Relaxed surfaces of CuP4Se3Cl (P21/c)

Miller indices refer to the conventional cell with roughly a = 12.5 Å, b = 11.6 Å, c = 6.6 Å, beta = 101.0°. A slab's termination, or an adsorbate's site, needn't be the most stable one. Unless it was free, the lattice is the bulk crystal's, which may come from another functional.

A (100) slab (4 Cl, 4 Cu, 16 P and 12 Se atoms), relaxed in r2SCAN+rVV10:
36
Lattice="6.3772 0 0 0 11.196 0 0 0 24.0422" pbc="T T F"
Se 3.697 1.459 7.136
Se 0.509 4.139 7.136
P 5.535 5.955 7.075
P 2.347 10.839 7.075
Se 0.394 7.399 8.294
Se 3.582 9.396 8.294
Se 0.817 0.25 8.615
Se 4.006 5.348 8.615
P 4.067 1.621 9.347
P 0.879 3.977 9.347
P 0.788 6.109 10.084
P 3.976 10.685 10.084
P 2.213 0.801 10.288
P 5.402 4.797 10.288
Cl 3.94 7.459 11.664
Cl 0.751 9.335 11.664
Cu 1.675 7.214 11.81
Cu 4.863 9.581 11.81
Cu 1.514 1.615 12.232
Cu 4.703 3.983 12.232
Cl 5.626 1.861 12.379
Cl 2.437 3.737 12.379
P 0.975 6.399 13.755
P 4.164 10.395 13.755
P 2.401 0.511 13.958
P 5.589 5.087 13.958
P 5.499 7.219 14.695
P 2.31 9.575 14.695
Se 2.371 5.848 15.427
Se 5.56 10.946 15.427
Se 2.795 1.801 15.749
Se 5.983 3.798 15.749
Se 5.868 7.057 16.906
Se 2.68 9.737 16.906
P 4.03 0.357 16.967
P 0.842 5.241 16.967

A (110) slab (8 Cl, 8 Cu, 32 P and 24 Se atoms), relaxed in r2SCAN+rVV10:
72
Lattice="6.3772 0 0 2.3464 16.4871 0 0 0 30.0363" pbc="T T F"
Se 3.646 1.553 7.023
P 2.463 3.461 7.248
P 7.75 10.96 7.765
Se 1.724 8.741 7.887
Cl 6.3 14.139 8.006
P 3.242 11.86 8.633
Se 0.892 2.786 8.716
Se 3.812 4.616 8.656
Cl 3.1 15.659 8.952
Se 4.592 10.144 9.148
Cu 4.319 13.753 9.069
P 3.999 1.1 9.184
Cu 7.288 15.581 9.533
P 3.049 8.601 9.715
P 7.8 11.663 9.894
P 2.239 1.875 10.263
P 4.127 3.079 10.267
Se 6.794 6.375 10.633
Se 1.831 9.858 11.165
P 4.831 13.551 11.264
P 6.681 14.761 11.509
P 0.816 4.654 12.018
P 5.499 7.689 11.968
Cu 1.554 0.965 12.174
Cl 5.672 0.994 12.541
P 4.81 15.446 12.492
Se 3.969 6.152 12.582
Se 4.967 11.855 12.751
Se 7.892 13.721 13.094
P 5.36 4.534 13.286
Se 6.774 7.749 13.838
Cl 2.447 2.256 13.874
Cu 4.703 2.541 13.983
P 7.146 5.557 14.083
P 6.192 12.91 14.349
Se 4.982 14.798 14.639
Se 3.742 9.292 15.398
P 2.531 11.18 15.687
P 5.608 2.046 15.954
Cu 1.675 5.062 16.054
Cl 3.931 5.347 16.162
Se 8.327 16.341 16.198
P 1.017 3.069 16.751
Se 7.209 10.369 16.942
Se 3.756 12.235 17.285
Se 2.408 1.451 17.454
Cl 7.083 6.609 17.496
P 3.914 8.644 17.545
Cu 4.823 6.638 17.862
P 5.561 2.949 18.018
P 3.225 16.401 18.068
P 2.043 9.329 18.528
P 3.892 10.539 18.772
Se 6.892 14.232 18.871
Se 5.961 1.228 19.403
P 2.251 4.524 19.77
P 4.138 5.728 19.773
P 7.301 12.427 20.142
P 5.675 15.489 20.321
Cu 1.436 8.51 20.503
P 2.378 6.503 20.852
Se 4.132 13.946 20.888
Cu 4.405 10.337 20.967
Cl 5.623 8.431 21.084
Se 5.485 4.817 21.32
Se 2.565 2.987 21.38
P 5.481 12.231 21.404
Cl 2.424 9.951 22.031
Se 6.999 15.349 22.149
P 7.351 13.13 22.272
P 3.914 4.142 22.788
Se 2.732 6.05 23.014

A (111) slab (12 Cl, 12 Cu, 48 P and 36 Se atoms), relaxed in r2SCAN+rVV10 with the first 64 atoms held:
108
Lattice="12.8849 0 0 4.3176 14.2805 0 0 0 30.8019" pbc="T T F"
Se 6.692 5.304 11.577
Se 10.175 11.046 11.766
Cl 5.191 1.15 11.887
Se 4.077 10.942 11.933
P 13.295 2.696 12.027
P 2.79 9.088 12.015
P 9.872 3.699 12.187
Se 13.423 6.229 12.32
P 9.925 8.879 12.35
Cu 8.568 0.101 12.518
Se 7.656 8.827 12.547
Cl 15.19 14.118 12.643
P 8.212 2.286 12.683
Se 13.832 9.92 13.022
Se 3.37 4.36 13.083
P 8.991 11.995 13.422
Cl 2.013 0.163 13.463
Se 9.547 5.454 13.558
Cu 8.635 14.18 13.588
P 7.278 5.402 13.756
Se 3.78 8.051 13.786
P 7.331 10.581 13.918
P 14.413 5.192 14.09
P 3.907 11.584 14.078
Se 13.125 3.339 14.173
Cl 12.011 13.131 14.218
Se 7.028 3.234 14.339
Se 10.511 8.977 14.529
P 14.799 10.931 14.774
Cu 4.966 13.341 14.927
P 9.202 10.675 15.182
P 3.747 9.717 15.298
P 10.299 1.622 15.504
P 4.844 0.664 15.62
Cu 13.398 12.278 15.875
P 12.132 0.408 16.028
Se 3.535 2.363 16.273
Se 7.018 8.105 16.463
Se 13.806 8 16.629
Cl 6.353 12.489 16.583
P 12.518 6.147 16.712
P 14.457 14.036 16.724
P 6.715 0.758 16.883
Se 10.267 3.288 17.016
P 6.769 5.937 17.046
Se 4.5 5.886 17.244
Cu 9.729 11.44 17.214
Cl 12.033 11.176 17.339
P 9.373 13.625 17.379
Se 10.676 6.979 17.718
Se 13.099 1.419 17.78
P 5.835 9.054 18.119
Cl 16.059 11.502 18.159
Se 6.39 2.512 18.255
Cu 5.479 11.238 18.284
P 4.121 2.46 18.452
Se 13.508 5.11 18.482
P 4.175 7.64 18.615
P 11.256 2.251 18.786
P 13.636 8.643 18.775
Se 9.969 0.398 18.869
Cl 8.855 10.189 18.915
Se 3.872 0.293 19.036
Se 7.355 6.035 19.225
Se 13.158 14.072 7.031
P 6.03 12.23 7.186
Se 7.309 14.092 7.236
P 13.131 11.889 7.61
Se 10.911 11.583 7.937
Se 4.141 13.03 8.117
Cl 4.983 3.264 8.697
P 7.664 0.558 8.762
Se 6.905 11.117 8.957
Cu 6.986 2.568 9.268
P 10.465 13.293 9.315
P 2.721 0.325 9.395
Cl 10.643 1.822 9.648
Se 13.823 12.024 9.754
P 4.993 13.962 9.979
Cu 3.8 2.043 10.255
P 6.793 12.707 10.538
P 12.378 13.561 10.504
P 13.436 4.561 10.814
P 8.001 3.622 10.924
Cu 12.145 1.005 11.104
P 2.391 3.371 11.34
P 11.655 7.969 19.462
Cu 14.786 10.334 19.698
P 6.045 7.717 19.878
P 13.495 6.778 19.988
P 5.986 12.059 20.298
P 11.57 12.912 20.264
Cu 10.246 9.296 20.547
P 13.371 11.657 20.823
Se 4.541 13.596 21.048
Cl 3.403 9.517 21.154
P 11.325 11.014 21.407
Cu 7.06 8.771 21.533
P 7.899 12.326 21.486
Se 7.141 0.222 21.845
P 6.382 10.781 22.04
Cl 9.063 8.075 22.105
Se 14.222 12.59 22.685
Se 7.453 14.037 22.865
P 5.233 13.731 23.192
Se 11.055 11.528 23.566
P 12.334 13.39 23.616
Se 5.206 11.548 23.771

A (11-1) slab (8 Cl, 8 Cu, 32 P and 24 Se atoms), relaxed in r2SCAN+rVV10 with the first 28 atoms held:
72
Lattice="12.7562 0 0 2.0151 12.7263 0 0 0 24.4823" pbc="T T F"
P 3.979 7.297 10.291
P 12.502 10.035 10.253
Se 5 2.161 10.498
P 9.821 7.833 10.477
P 12.194 2.523 10.562
Se 10.287 10.057 10.647
Cl 3.117 10.491 10.607
Se 6.008 8.174 10.687
P 13.202 8.029 11.025
P 11.495 0.778 11.817
Cu 2.363 7.193 11.809
Se 11.398 6.99 11.856
Se 9.279 1.095 12.051
Cl 1.921 4.929 12.089
Cl 2.109 0.824 12.393
Se 7.507 4.658 12.431
Se 7.404 11.489 12.626
P 5.292 4.975 12.665
Cu 3.683 11.287 12.673
P 5.6 10.45 13.457
Se 8.515 8.423 13.835
Se 12.794 10.305 13.795
P 4.592 3.231 13.92
Cl 2.928 7.988 13.875
Se 11.786 3.592 13.984
P 8.981 10.646 14.006
P 6.299 8.445 14.229
P 2.067 11.182 14.191
Cl 2.08 10.833 6.96
Se 5.429 1.748 7.091
Se 5.41 8.626 7.305
P 3.232 2.108 7.374
Cu 1.828 8.796 7.746
P 3.616 7.578 8.12
Se 6.488 5.555 8.488
Se 10.766 7.425 8.459
P 2.561 0.367 8.634
Se 9.775 0.708 8.643
Cl 0.997 5.197 8.607
P 6.971 7.761 8.682
P 4.269 5.559 8.893
P 12.783 8.283 8.888
Cu 2.668 11.98 8.874
P 5.924 0.703 9.041
Se 6.374 11.817 9.029
P 11.791 0.562 9.612
P 2.954 2.323 9.579
P 8.812 2.158 10.088
Se 10.38 3.774 10.127
Cu 1.321 3.697 10.241
Cu 2.709 2.056 14.241
Se 6.406 1.979 14.355
P 7.974 3.595 14.394
P 1.077 3.43 14.903
P 4.996 5.192 14.87
P 10.862 5.05 15.441
Se 12.428 6.662 15.453
P 12.517 0.194 15.589
Cu 3.377 6.5 15.608
P 6.018 10.196 15.594
Se 7.011 5.045 15.839
P 1.47 5.386 15.849
P 11.831 10.719 15.8
Cl 3.034 0.557 15.875
Se 10.298 0.198 15.994
Se 8.035 11.055 16.023
P 2.429 10.902 16.363
Cu 4.217 9.684 16.737
P 0.798 3.645 17.108
Se 13.392 9.853 17.177
Se 11.358 4.005 17.392
Cl 3.966 7.646 17.523

A (011) slab (8 Cl, 8 Cu, 32 P and 24 Se atoms), relaxed in r2SCAN+rVV10 with the first 22 atoms held:
72
Lattice="12.328 0 0 -1.2138 12.8276 0 0 0 24.9707" pbc="T T F"
Se 3.126 9.853 10.845
P 8.932 10.024 10.842
Se 4.894 3.816 10.866
Cl -0.111 7.717 10.968
P 4.708 6.078 11.068
P 1.521 4.838 11.269
P 4.101 11.796 11.457
Cu 11.81 4.287 11.952
Se 3.52 0.092 12.242
Cl 11.832 1.975 12.169
Se 2.913 6.159 12.436
Se 8.201 6.669 12.534
Se 7.594 12.736 12.728
Cl -0.718 10.853 12.802
Cu -0.696 8.54 13.018
P 7.013 1.032 13.514
P 9.593 7.99 13.701
P 6.406 6.75 13.903
Cl 11.226 5.11 14.002
P 2.182 2.804 14.129
Se 7.988 2.975 14.125
Se 6.22 9.011 14.105
Se 9.485 3.721 7.002
Cl 0.551 7.977 7.226
Se 8.936 9.615 7.244
Cu 0.39 5.926 7.993
P 7.071 10.663 7.969
P 7.664 3.66 8.333
P 10.757 5.02 8.293
Cl 0.15 2.187 8.63
Se 7.955 12.652 8.57
Se 7.367 5.883 8.694
P 2.151 12.595 8.684
P 10.237 9.982 9.027
P 2.075 5.098 9.137
Se 3.742 6.584 9.095
Cu -0.059 9.133 9.126
P 9.425 6.465 9.353
Se 4.267 12.798 9.414
P 1.438 10.685 9.635
P 9.652 11.951 9.868
Se 6.867 9.694 10.016
Cu 0.058 0.716 10.317
Se 8.624 3.077 10.3
P 2.785 3.274 10.268
P 10.238 4.628 10.394
P 0.882 12.628 10.523
P 10.232 0.199 14.447
P 0.876 8.199 14.577
P 8.329 9.553 14.703
Se 2.49 9.751 14.671
Cu 11.056 12.111 14.654
Se 4.247 3.134 14.954
P 1.462 0.876 15.103
P 9.676 2.143 15.336
Se 6.847 0.03 15.556
P 1.689 6.362 15.618
Cu 11.173 3.695 15.844
P 9.039 7.73 15.834
P 0.877 2.845 15.943
Se 7.373 6.243 15.875
P 8.963 0.232 16.286
Se 3.747 6.944 16.277
Cl 10.964 10.64 16.341
Se 3.159 0.176 16.401
P 3.45 9.167 16.637
P 0.357 7.808 16.677
P 4.043 2.165 17.002
Cu 10.724 6.902 16.978
Se 2.178 3.212 17.727
Cl 10.563 4.85 17.744
Se 1.629 9.106 17.969

A (010) slab (4 Cl, 4 Cu, 16 P and 12 Se atoms), relaxed in r2SCAN+rVV10:
36
Lattice="6.3772 0 0 2.3464 12.1026 0 0 0 23.4941" pbc="T T F"
Cl 0.816 0.279 7.126
Se 3.72 3.665 7.178
P 4.589 9.464 7.3
Se 4.961 7.248 7.459
Cu 5.219 0.178 8.033
P 6.475 10.356 8.152
P 2.392 4.934 8.499
P 3.998 1.929 8.555
Se 7.829 8.654 8.684
Se 0.817 3.426 9.074
P 6.281 7.136 9.305
P 4.689 10.169 9.439
P 2.156 1.758 9.744
Se 3.618 4.926 10.42
Cu 3.825 11.906 10.543
P 3.955 2.721 10.665
Se 5.04 8.376 10.732
Cl 7.933 11.755 10.799
Cl 4.745 11.755 12.695
P 0.767 2.721 12.829
Se 1.851 8.376 12.762
Cu 7.013 11.906 12.951
Se 6.806 4.926 13.074
P 5.345 1.758 13.75
P 7.878 10.169 14.055
P 3.092 7.136 14.189
Se 4.006 3.426 14.42
Se 4.641 8.654 14.81
P 0.809 1.929 14.939
P 5.58 4.934 14.995
P 3.287 10.356 15.343
Cu 2.03 0.178 15.461
Se 1.773 7.248 16.035
P 7.777 9.464 16.194
Se 6.909 3.665 16.316
Cl 4.005 0.279 16.368

A (20-1) slab (12 Cl, 12 Cu, 48 P and 36 Se atoms), relaxed in r2SCAN+rVV10 with the first 74 atoms held:
108
Lattice="11.196 0 0 0 15.9625 0 0 0 33.3493" pbc="T T F"
Cu 4.002 7.361 11.633
Se 9.72 13.783 11.905
Cu 9.6 7.192 12.046
Cl 1.878 8.084 12.233
P 10.709 5.308 12.503
Se 5.797 12.448 12.601
P 6.38 10.279 12.661
Se 1.796 12.904 12.691
P 0.399 14.672 12.845
P 1.645 4.764 13.021
P 9.551 11.868 13.075
P 10.797 1.961 13.251
Se 9.4 3.728 13.406
P 4.816 6.353 13.435
Se 5.399 4.185 13.496
P 0.487 11.325 13.594
Cl 9.318 8.548 13.864
Cu 1.596 9.44 14.05
Se 1.477 2.85 14.191
Se 7.075 15.862 14.323
Cu 7.194 9.272 14.464
Cl 3.72 10.163 14.651
P 6.085 7.387 14.92
Se 10.997 14.527 15.018
P 10.414 12.359 15.079
Se 3.802 14.983 15.108
P 5.199 0.788 15.263
P 3.953 6.843 15.439
P 7.243 13.947 15.493
P 5.997 4.04 15.669
Se 7.394 5.807 15.823
Se 0.199 6.264 15.913
P 0.782 8.432 15.853
P 5.111 13.404 16.011
Cl 7.476 10.627 16.281
Cu 4.002 11.519 16.468
Se 4.121 4.929 16.609
Se 9.72 1.979 16.74
Cu 9.6 11.351 16.882
Cl 1.878 12.242 17.068
P 10.709 9.466 17.338
Se 5.797 0.643 17.436
Se 1.796 1.1 17.526
P 6.38 14.438 17.496
P 0.399 2.867 17.68
P 9.551 0.064 17.91
P 1.645 8.923 17.857
P 10.797 6.119 18.086
Se 9.4 7.887 18.241
Se 5.399 8.343 18.331
P 4.816 10.511 18.27
P 0.487 15.483 18.429
Cl 9.318 12.707 18.699
Cu 1.596 13.598 18.885
Se 1.477 7.008 19.027
Se 7.075 4.058 19.158
Cu 7.194 13.43 19.299
Cl 3.72 14.321 19.486
P 6.085 11.545 19.755
P 10.414 0.554 19.914
Se 10.997 2.722 19.853
Se 3.802 3.179 19.944
P 5.199 4.947 20.098
P 7.243 2.143 20.328
P 3.953 11.002 20.274
P 5.997 8.198 20.504
Se 7.394 9.966 20.658
Se 0.199 10.422 20.749
P 0.782 12.59 20.688
P 5.111 1.6 20.847
Cl 7.476 14.786 21.116
Cu 4.002 15.677 21.303
Se 4.121 9.087 21.444
Cu 9.6 15.509 21.717
Se 9.509 9.414 7.059
Se 1.653 8.845 7.708
P 0.134 10.502 7.862
P 9.493 7.592 8.361
P 0.493 7.251 8.761
Se 7 11.685 9.463
Cu 1.73 5.685 9.658
Cl 3.896 5.966 9.801
Se 10.895 10.43 10.074
P 10.416 8.244 10.277
Se 3.762 10.835 10.326
P 5.176 12.595 10.439
P 7.204 9.767 10.631
P 0.783 4.251 11.033
Se 0.202 2.093 11.061
P 5.09 9.253 11.19
Cl 7.517 6.556 11.48
Cl 1.919 0.351 21.869
P 10.688 13.616 22.159
P 6.381 2.657 22.316
Se 5.8 4.815 22.288
P 1.606 13.103 22.719
P 10.774 10.275 22.911
Se 9.36 12.034 23.023
P 4.818 14.626 23.072
Se 5.297 12.439 23.276
Cl 9.494 0.941 23.548
Cu 7.328 1.222 23.691
Se 1.402 11.185 23.886
P 6.091 15.618 24.588
P 3.895 15.278 24.988
P 5.732 12.368 25.487
Se 7.251 14.025 25.641
Se 3.911 13.455 26.29

A (100) slab (8 Cl, 8 Cu, 32 P and 24 Se atoms), relaxed in r2SCAN+rVV10 with the first 44 atoms held:
72
Lattice="6.3772 0 0 0 11.196 0 0 0 36.1448" pbc="T T F"
Cl 3.958 7.476 11.665
Cl 0.769 9.318 11.665
Cu 1.696 7.194 11.822
Cu 4.885 9.6 11.822
Cu 1.492 1.596 12.22
Cu 4.681 4.002 12.22
Cl 5.608 1.878 12.377
Cl 2.419 3.72 12.377
P 0.987 6.38 13.762
P 4.175 10.414 13.762
P 2.375 0.487 13.946
P 5.564 5.111 13.946
P 5.525 7.243 14.697
P 2.336 9.551 14.697
Se 2.354 5.797 15.445
Se 5.543 10.997 15.445
Se 2.72 1.796 15.733
Se 5.909 3.802 15.733
Se 5.886 7.075 16.911
Se 2.698 9.72 16.911
P 3.99 0.399 16.972
P 0.802 5.199 16.972
Se 1.333 1.477 19.234
Se 4.522 4.121 19.234
P 3.229 5.997 19.173
P 0.041 10.797 19.173
Se 4.499 7.394 20.412
Se 1.31 9.4 20.412
Se 4.865 0.199 20.7
Se 1.676 5.399 20.7
P 1.695 1.645 21.448
P 4.883 3.953 21.448
P 4.844 6.085 22.198
P 1.656 10.709 22.198
P 6.233 0.782 22.383
P 3.044 4.816 22.383
Cl 1.612 7.476 23.768
Cl 4.8 9.318 23.768
Cu 5.727 7.194 23.925
Cu 2.538 9.6 23.925
Cu 5.523 1.596 24.322
Cu 2.335 4.002 24.322
Cl 3.261 1.878 24.479
Cl 0.073 3.72 24.479
Se 3.702 1.453 7.13
Se 0.513 4.145 7.13
P 5.547 5.967 7.073
P 2.359 10.827 7.073
Se 0.408 7.405 8.297
Se 3.597 9.389 8.297
Se 0.825 0.237 8.607
Se 4.014 5.361 8.607
P 4.067 1.619 9.341
P 0.878 3.979 9.341
P 0.798 6.108 10.086
P 3.987 10.686 10.086
P 2.213 0.792 10.281
P 5.402 4.806 10.281
P 5.006 6.39 25.864
P 1.817 10.404 25.864
P 0.044 0.51 26.059
P 3.233 5.088 26.059
P 3.152 7.217 26.803
P 6.341 9.577 26.803
Se 0.017 5.835 27.538
Se 3.206 10.959 27.538
Se 0.434 1.807 27.848
Se 3.623 3.791 27.848
Se 3.518 7.051 29.015
Se 0.329 9.743 29.015
P 1.672 0.369 29.072
P 4.861 5.229 29.072
